Relaxed structures from a DFT study of these cases:
- the reaction AcOH → OAc* + H* (by O-H scission; AcOH = acetic acid) on bare Ru(0001)
- the reaction AcOH → C2H3O2* + H* (by C-H scission; AcOH = acetic acid) on bare Ru(0001)
- acetic acid adsorbed on bare Ru(0001)

They can include metastable forms and reference structures, such as a clean host or a free molecule. Learned potentials proposed many of the starting structures, and made any amorphous part.

A slab (C2H4O2Ru64), relaxed in r2SCAN+rVV10 with the first 32 atoms held:
72
Lattice="10.788 0 0 -5.394 9.3427 0 0 0 25" pbc="T T F"
Ru 0 1.557 6
Ru 2.697 1.557 6
Ru 5.394 1.557 6
Ru 8.091 1.557 6
Ru -1.348 3.893 6
Ru 1.348 3.893 6
Ru 4.045 3.893 6
Ru 6.743 3.893 6
Ru -2.697 6.228 6
Ru 0 6.228 6
Ru 2.697 6.228 6
Ru 5.394 6.228 6
Ru -4.045 8.564 6
Ru -1.348 8.564 6
Ru 1.348 8.564 6
Ru 4.045 8.564 6
Ru 1.348 0.779 8.126
Ru 4.045 0.779 8.126
Ru 6.743 0.779 8.126
Ru 9.44 0.779 8.126
Ru 0 3.114 8.126
Ru 2.697 3.114 8.126
Ru 5.394 3.114 8.126
Ru 8.091 3.114 8.126
Ru -1.348 5.45 8.126
Ru 1.348 5.45 8.126
Ru 4.045 5.45 8.126
Ru 6.743 5.45 8.126
Ru -2.697 7.786 8.126
Ru 0 7.786 8.126
Ru 2.697 7.786 8.126
Ru 5.394 7.786 8.126
Ru 2.695 1.559 10.248
Ru 8.088 1.557 10.243
Ru -0.001 6.23 10.25
Ru 5.39 6.229 10.243
Ru -0.002 1.557 10.253
Ru 5.395 1.561 10.255
Ru -1.352 3.894 10.253
Ru 1.349 3.893 10.259
Ru 4.046 3.895 10.255
Ru 6.742 3.894 10.263
Ru -2.699 6.23 10.253
Ru 2.695 6.229 10.257
Ru -4.049 8.567 10.252
Ru -1.352 8.567 10.259
Ru 1.346 8.567 10.257
Ru 4.044 8.566 10.254
Ru 1.348 0.783 12.303
Ru 4.036 0.752 12.294
Ru 6.752 0.759 12.298
Ru 9.429 0.787 12.306
Ru -0.01 3.113 12.304
Ru 2.665 3.125 12.294
Ru 8.119 3.113 12.297
Ru 1.348 5.45 12.303
Ru -1.356 5.45 12.304
Ru 4.029 5.475 12.297
Ru 6.752 5.48 12.297
Ru -2.706 7.785 12.304
Ru -0.004 7.79 12.302
Ru 2.697 7.79 12.305
Ru 5.392 7.778 12.305
Ru 5.39 3.117 12.36
H 7.122 4.102 14.394
O 5.084 2.948 14.477
O 6.881 3.972 15.362
C 5.745 3.329 15.45
H 4.324 2.573 16.832
C 5.287 3.073 16.843
H 6.027 2.458 17.355
H 5.222 4.019 17.382

A slab (C2H4O2Ru64), relaxed in r2SCAN+rVV10 with the first 32 atoms held:
72
Lattice="10.788 0 0 -5.394 9.3427 0 0 0 25" pbc="T T F"
Ru 0 1.557 6
Ru 2.697 1.557 6
Ru 5.394 1.557 6
Ru 8.091 1.557 6
Ru -1.348 3.893 6
Ru 1.348 3.893 6
Ru 4.045 3.893 6
Ru 6.743 3.893 6
Ru -2.697 6.228 6
Ru 0 6.228 6
Ru 2.697 6.228 6
Ru 5.394 6.228 6
Ru -4.045 8.564 6
Ru -1.348 8.564 6
Ru 1.348 8.564 6
Ru 4.045 8.564 6
Ru 1.348 0.779 8.126
Ru 4.045 0.779 8.126
Ru 6.743 0.779 8.126
Ru 9.44 0.779 8.126
Ru 0 3.114 8.126
Ru 2.697 3.114 8.126
Ru 5.394 3.114 8.126
Ru 8.091 3.114 8.126
Ru -1.348 5.45 8.126
Ru 1.348 5.45 8.126
Ru 4.045 5.45 8.126
Ru 6.743 5.45 8.126
Ru -2.697 7.786 8.126
Ru 0 7.786 8.126
Ru 2.697 7.786 8.126
Ru 5.394 7.786 8.126
Ru 1.347 3.893 10.249
Ru 6.741 3.895 10.248
Ru -1.351 8.566 10.247
Ru 4.044 8.566 10.248
Ru -0.003 1.557 10.261
Ru 2.693 1.559 10.255
Ru 5.39 1.557 10.257
Ru 8.091 1.557 10.254
Ru -1.35 3.893 10.256
Ru 4.042 3.894 10.255
Ru -2.699 6.232 10.258
Ru -0.001 6.231 10.252
Ru 2.694 6.23 10.253
Ru 5.391 6.231 10.256
Ru -4.049 8.568 10.256
Ru 1.346 8.563 10.253
Ru 4.068 0.787 12.295
Ru 6.741 0.778 12.305
Ru 9.406 0.779 12.296
Ru -0.017 3.139 12.299
Ru 2.713 3.137 12.296
Ru 5.389 3.114 12.302
Ru 8.087 3.113 12.302
Ru 1.345 5.447 12.306
Ru -1.347 5.453 12.304
Ru 4.038 5.451 12.305
Ru 6.739 5.454 12.303
Ru -2.691 7.759 12.294
Ru -0.008 7.788 12.306
Ru 2.698 7.79 12.306
Ru 5.379 7.764 12.296
Ru 1.343 0.78 12.352
O 1.502 0.545 14.504
H 0.938 3.162 15.027
H -0.56 2.253 15.063
C 1.158 1.131 15.528
C 0.392 2.393 15.589
H -3.414 9.141 16.544
H 0.221 2.716 16.612
O 1.485 0.617 16.711

A slab (C2H4O2Ru64), relaxed in r2SCAN+rVV10 with the first 32 atoms held:
72
Lattice="10.788 0 0 -5.394 9.3427 0 0 0 25" pbc="T T F"
Ru 0 1.557 6
Ru 2.697 1.557 6
Ru 5.394 1.557 6
Ru 8.091 1.557 6
Ru -1.348 3.893 6
Ru 1.348 3.893 6
Ru 4.045 3.893 6
Ru 6.743 3.893 6
Ru -2.697 6.228 6
Ru 0 6.228 6
Ru 2.697 6.228 6
Ru 5.394 6.228 6
Ru -4.045 8.564 6
Ru -1.348 8.564 6
Ru 1.348 8.564 6
Ru 4.045 8.564 6
Ru 1.348 0.779 8.126
Ru 4.045 0.779 8.126
Ru 6.743 0.779 8.126
Ru 9.44 0.779 8.126
Ru 0 3.114 8.126
Ru 2.697 3.114 8.126
Ru 5.394 3.114 8.126
Ru 8.091 3.114 8.126
Ru -1.348 5.45 8.126
Ru 1.348 5.45 8.126
Ru 4.045 5.45 8.126
Ru 6.743 5.45 8.126
Ru -2.697 7.786 8.126
Ru 0 7.786 8.126
Ru 2.697 7.786 8.126
Ru 5.394 7.786 8.126
Ru -1.353 3.894 10.243
Ru 4.045 3.894 10.249
Ru -4.049 8.564 10.243
Ru 1.347 8.566 10.247
Ru -0.001 1.558 10.263
Ru 2.693 1.559 10.254
Ru 5.394 1.557 10.259
Ru 8.091 1.56 10.255
Ru 1.347 3.894 10.254
Ru 6.741 3.893 10.257
Ru -2.698 6.231 10.254
Ru -0.003 6.231 10.252
Ru 2.694 6.232 10.259
Ru 5.391 6.231 10.257
Ru -1.35 8.563 10.253
Ru 4.046 8.567 10.255
Ru 1.377 0.777 12.297
Ru 4.036 0.776 12.304
Ru 6.711 0.789 12.294
Ru 0.009 3.144 12.298
Ru 2.689 3.114 12.305
Ru 5.393 3.115 12.303
Ru 8.074 3.139 12.297
Ru -1.35 5.443 12.305
Ru 1.34 5.449 12.305
Ru 4.042 5.455 12.302
Ru 6.742 5.455 12.305
Ru -2.707 7.795 12.306
Ru -0.001 7.789 12.303
Ru 2.688 7.759 12.294
Ru 5.403 7.765 12.297
Ru 9.435 0.782 12.359
H 0.392 1.762 14.384
O 9.132 0.625 14.476
C 9.805 0.994 15.446
O 0.156 1.632 15.354
C 9.364 0.698 16.836
H 8.284 0.59 16.863
H 4.421 9.092 17.139
H 9.705 1.471 17.521

A slab (C2H4O2Ru64), relaxed in r2SCAN+rVV10 with the first 32 atoms held:
72
Lattice="10.788 0 0 -5.394 9.3427 0 0 0 25" pbc="T T F"
Ru 0 1.557 6
Ru 2.697 1.557 6
Ru 5.394 1.557 6
Ru 8.091 1.557 6
Ru -1.348 3.893 6
Ru 1.348 3.893 6
Ru 4.045 3.893 6
Ru 6.743 3.893 6
Ru -2.697 6.228 6
Ru 0 6.228 6
Ru 2.697 6.228 6
Ru 5.394 6.228 6
Ru -4.045 8.564 6
Ru -1.348 8.564 6
Ru 1.348 8.564 6
Ru 4.045 8.564 6
Ru 1.348 0.779 8.126
Ru 4.045 0.779 8.126
Ru 6.743 0.779 8.126
Ru 9.44 0.779 8.126
Ru 0 3.114 8.126
Ru 2.697 3.114 8.126
Ru 5.394 3.114 8.126
Ru 8.091 3.114 8.126
Ru -1.348 5.45 8.126
Ru 1.348 5.45 8.126
Ru 4.045 5.45 8.126
Ru 6.743 5.45 8.126
Ru -2.697 7.786 8.126
Ru 0 7.786 8.126
Ru 2.697 7.786 8.126
Ru 5.394 7.786 8.126
Ru -0.005 1.561 10.246
Ru 8.09 1.555 10.25
Ru -1.35 3.901 10.233
Ru 1.347 3.899 10.236
Ru 4.04 8.561 10.247
Ru 2.699 1.559 10.254
Ru 5.39 1.558 10.258
Ru 4.055 3.897 10.257
Ru 6.736 3.896 10.272
Ru -2.699 6.233 10.258
Ru -0.002 6.229 10.251
Ru 2.694 6.233 10.255
Ru 5.393 6.233 10.257
Ru -4.042 8.567 10.264
Ru -1.353 8.566 10.25
Ru 1.348 8.563 10.25
Ru 1.353 0.796 12.327
Ru 4.059 0.779 12.299
Ru 6.705 0.77 12.295
Ru 9.396 0.809 12.324
Ru 0.016 3.119 12.337
Ru 2.725 3.139 12.289
Ru 5.383 3.115 12.307
Ru 8.067 3.108 12.305
Ru -1.349 5.468 12.299
Ru 1.344 5.46 12.3
Ru 4.042 5.459 12.304
Ru 6.732 5.477 12.308
Ru -2.687 7.765 12.307
Ru -0.01 7.785 12.308
Ru 2.685 7.772 12.299
Ru 5.39 7.755 12.293
O 9.495 1.568 14.229
C -0.143 2.269 14.287
O 0.996 1.293 14.415
H 0.639 0.524 14.891
H -0.853 3.97 15.364
C -0.064 3.223 15.453
H 0.902 3.725 15.473
H -0.207 2.668 16.388

A slab (C2H4O2Ru64), relaxed in r2SCAN+rVV10 with the first 32 atoms held:
72
Lattice="10.788 0 0 -5.394 9.3427 0 0 0 25" pbc="T T F"
Ru 0 1.557 6
Ru 2.697 1.557 6
Ru 5.394 1.557 6
Ru 8.091 1.557 6
Ru -1.348 3.893 6
Ru 1.348 3.893 6
Ru 4.045 3.893 6
Ru 6.743 3.893 6
Ru -2.697 6.228 6
Ru 0 6.228 6
Ru 2.697 6.228 6
Ru 5.394 6.228 6
Ru -4.045 8.564 6
Ru -1.348 8.564 6
Ru 1.348 8.564 6
Ru 4.045 8.564 6
Ru 1.348 0.779 8.126
Ru 4.045 0.779 8.126
Ru 6.743 0.779 8.126
Ru 9.44 0.779 8.126
Ru 0 3.114 8.126
Ru 2.697 3.114 8.126
Ru 5.394 3.114 8.126
Ru 8.091 3.114 8.126
Ru -1.348 5.45 8.126
Ru 1.348 5.45 8.126
Ru 4.045 5.45 8.126
Ru 6.743 5.45 8.126
Ru -2.697 7.786 8.126
Ru 0 7.786 8.126
Ru 2.697 7.786 8.126
Ru 5.394 7.786 8.126
Ru 2.694 1.558 10.246
Ru 8.089 1.559 10.248
Ru -0.002 6.23 10.248
Ru 5.393 6.23 10.247
Ru 0 1.557 10.256
Ru 5.391 1.558 10.256
Ru -1.351 3.896 10.257
Ru 1.348 3.895 10.253
Ru 4.043 3.895 10.252
Ru 6.74 3.895 10.257
Ru -2.698 6.233 10.257
Ru 2.695 6.228 10.254
Ru -4.047 8.566 10.256
Ru -1.352 8.565 10.256
Ru 1.345 8.564 10.256
Ru 4.045 8.564 10.257
Ru 1.327 0.803 12.296
Ru 4.061 0.801 12.296
Ru 6.736 0.779 12.304
Ru 9.439 0.779 12.304
Ru 0.003 3.114 12.306
Ru 2.694 3.114 12.304
Ru 5.386 3.114 12.305
Ru 8.087 3.118 12.303
Ru -1.34 5.426 12.294
Ru 6.728 5.425 12.294
Ru 1.342 5.453 12.307
Ru 4.046 5.454 12.306
Ru 0.022 7.793 12.296
Ru 2.694 7.784 12.305
Ru 5.366 7.793 12.296
Ru -2.7 7.787 12.354
O -2.713 7.483 14.502
H 3.752 0.587 15.088
H 2.007 0.721 15.111
C -2.65 8.138 15.539
C 2.856 0.266 15.633
H -2.754 6.555 16.523
H 2.897 0.603 16.665
O -2.682 7.505 16.709

A slab (C2H4O2Ru64), relaxed in r2SCAN+rVV10 with the first 32 atoms held:
72
Lattice="10.788 0 0 -5.394 9.3427 0 0 0 25" pbc="T T F"
Ru 0 1.557 6
Ru 2.697 1.557 6
Ru 5.394 1.557 6
Ru 8.091 1.557 6
Ru -1.348 3.893 6
Ru 1.348 3.893 6
Ru 4.045 3.893 6
Ru 6.743 3.893 6
Ru -2.697 6.228 6
Ru 0 6.228 6
Ru 2.697 6.228 6
Ru 5.394 6.228 6
Ru -4.045 8.564 6
Ru -1.348 8.564 6
Ru 1.348 8.564 6
Ru 4.045 8.564 6
Ru 1.348 0.779 8.126
Ru 4.045 0.779 8.126
Ru 6.743 0.779 8.126
Ru 9.44 0.779 8.126
Ru 0 3.114 8.126
Ru 2.697 3.114 8.126
Ru 5.394 3.114 8.126
Ru 8.091 3.114 8.126
Ru -1.348 5.45 8.126
Ru 1.348 5.45 8.126
Ru 4.045 5.45 8.126
Ru 6.743 5.45 8.126
Ru -2.697 7.786 8.126
Ru 0 7.786 8.126
Ru 2.697 7.786 8.126
Ru 5.394 7.786 8.126
Ru -0.002 1.559 10.249
Ru 5.394 1.56 10.25
Ru 4.044 3.894 10.248
Ru -2.699 6.229 10.248
Ru 2.694 6.23 10.249
Ru 1.346 8.563 10.249
Ru 2.695 1.557 10.253
Ru 8.088 1.56 10.257
Ru -1.353 3.893 10.256
Ru 1.345 3.893 10.259
Ru 6.739 3.893 10.258
Ru -0.003 6.23 10.259
Ru 5.394 6.229 10.256
Ru -4.045 8.567 10.253
Ru -1.351 8.566 10.253
Ru 4.044 8.568 10.256
Ru 1.341 0.783 12.305
Ru 4.052 0.787 12.308
Ru 6.729 0.758 12.297
Ru 9.445 0.754 12.297
Ru 0.026 3.12 12.296
Ru 2.701 3.111 12.304
Ru 5.366 3.117 12.299
Ru 4.047 5.449 12.301
Ru -1.335 5.476 12.296
Ru 1.344 5.451 12.302
Ru 6.723 5.472 12.296
Ru -2.7 7.784 12.304
Ru -0.003 7.794 12.305
Ru 2.694 7.794 12.302
Ru 5.394 7.789 12.304
Ru 8.091 3.117 12.362
H 6.369 2.105 14.413
O 8.406 3.263 14.481
O 6.636 2.2 15.377
C 7.776 2.837 15.456
C 8.3 2.999 16.84
H -1.683 3.729 16.847
H 8.686 2.033 17.177
H 7.498 3.289 17.517

A slab (C2H4O2Ru64), relaxed in r2SCAN+rVV10 with the first 32 atoms held:
72
Lattice="10.788 0 0 -5.394 9.3427 0 0 0 25" pbc="T T F"
Ru 0 1.557 6
Ru 2.697 1.557 6
Ru 5.394 1.557 6
Ru 8.091 1.557 6
Ru -1.348 3.893 6
Ru 1.348 3.893 6
Ru 4.045 3.893 6
Ru 6.743 3.893 6
Ru -2.697 6.228 6
Ru 0 6.228 6
Ru 2.697 6.228 6
Ru 5.394 6.228 6
Ru -4.045 8.564 6
Ru -1.348 8.564 6
Ru 1.348 8.564 6
Ru 4.045 8.564 6
Ru 1.348 0.779 8.126
Ru 4.045 0.779 8.126
Ru 6.743 0.779 8.126
Ru 9.44 0.779 8.126
Ru 0 3.114 8.126
Ru 2.697 3.114 8.126
Ru 5.394 3.114 8.126
Ru 8.091 3.114 8.126
Ru -1.348 5.45 8.126
Ru 1.348 5.45 8.126
Ru 4.045 5.45 8.126
Ru 6.743 5.45 8.126
Ru -2.697 7.786 8.126
Ru 0 7.786 8.126
Ru 2.697 7.786 8.126
Ru 5.394 7.786 8.126
Ru -1.358 3.899 10.249
Ru 4.047 3.896 10.244
Ru 2.7 6.228 10.25
Ru -4.044 8.56 10.246
Ru -1.351 8.565 10.25
Ru 1.346 8.566 10.249
Ru -0.003 1.558 10.262
Ru 2.695 1.565 10.262
Ru 5.391 1.562 10.251
Ru 8.088 1.562 10.255
Ru 1.351 3.898 10.257
Ru 6.741 3.893 10.254
Ru -2.704 6.23 10.254
Ru -0.003 6.227 10.257
Ru 5.392 6.228 10.263
Ru 4.041 8.567 10.253
Ru 1.347 0.765 12.322
Ru 4.052 0.777 12.303
Ru 6.737 0.784 12.302
Ru 9.422 0.775 12.303
Ru -0.02 3.071 12.3
Ru 2.717 3.105 12.318
Ru 5.391 3.114 12.306
Ru 8.08 3.091 12.299
Ru -1.346 5.457 12.331
Ru 1.34 5.47 12.329
Ru 4.064 5.453 12.298
Ru 6.715 5.452 12.299
Ru -2.709 7.806 12.293
Ru -0.005 7.831 12.282
Ru 2.708 7.802 12.29
Ru 5.389 7.787 12.298
H 1.345 2.326 13.392
O -1.119 5.439 14.406
O 1.127 5.508 14.404
C 0.005 5.453 14.99
C 0.011 5.37 16.486
H 0.066 4.315 16.766
H -0.909 5.785 16.892
H 0.885 5.875 16.889

A slab (C2H4O2Ru64), relaxed in r2SCAN+rVV10 with the first 32 atoms held:
72
Lattice="10.788 0 0 -5.394 9.3427 0 0 0 25" pbc="T T F"
Ru 0 1.557 6
Ru 2.697 1.557 6
Ru 5.394 1.557 6
Ru 8.091 1.557 6
Ru -1.348 3.893 6
Ru 1.348 3.893 6
Ru 4.045 3.893 6
Ru 6.743 3.893 6
Ru -2.697 6.228 6
Ru 0 6.228 6
Ru 2.697 6.228 6
Ru 5.394 6.228 6
Ru -4.045 8.564 6
Ru -1.348 8.564 6
Ru 1.348 8.564 6
Ru 4.045 8.564 6
Ru 1.348 0.779 8.126
Ru 4.045 0.779 8.126
Ru 6.743 0.779 8.126
Ru 9.44 0.779 8.126
Ru 0 3.114 8.126
Ru 2.697 3.114 8.126
Ru 5.394 3.114 8.126
Ru 8.091 3.114 8.126
Ru -1.348 5.45 8.126
Ru 1.348 5.45 8.126
Ru 4.045 5.45 8.126
Ru 6.743 5.45 8.126
Ru -2.697 7.786 8.126
Ru 0 7.786 8.126
Ru 2.697 7.786 8.126
Ru 5.394 7.786 8.126
Ru 2.699 1.562 10.247
Ru 8.085 1.565 10.245
Ru 1.353 3.895 10.246
Ru 6.743 3.895 10.249
Ru -0.003 6.228 10.249
Ru 2.694 6.227 10.249
Ru 1.346 8.565 10.248
Ru -0.002 1.55 10.263
Ru 5.392 1.557 10.256
Ru -1.355 3.896 10.256
Ru 4.041 3.894 10.252
Ru -2.704 6.229 10.256
Ru 5.393 6.221 10.253
Ru -4.044 8.57 10.265
Ru -1.351 8.566 10.25
Ru 4.041 8.571 10.261
Ru 1.37 0.771 12.318
Ru 4.042 0.778 12.304
Ru 6.743 0.778 12.305
Ru 9.408 0.775 12.321
Ru 0.007 3.088 12.306
Ru 2.726 3.093 12.291
Ru 5.394 3.117 12.305
Ru 8.054 3.089 12.289
Ru 6.713 5.449 12.296
Ru -1.376 5.47 12.324
Ru 1.369 5.462 12.337
Ru 4.061 5.453 12.293
Ru -2.701 7.803 12.294
Ru -0.006 7.828 12.284
Ru 2.698 7.801 12.291
Ru 5.387 7.772 12.319
H 10.778 0.003 13.384
C -0.038 4.833 14.492
O -1.172 5.388 14.463
C 1.242 5.448 14.534
O -0.026 3.432 14.567
H -0.947 3.153 14.723
H 1.217 6.476 14.878
H 2.037 4.84 14.954
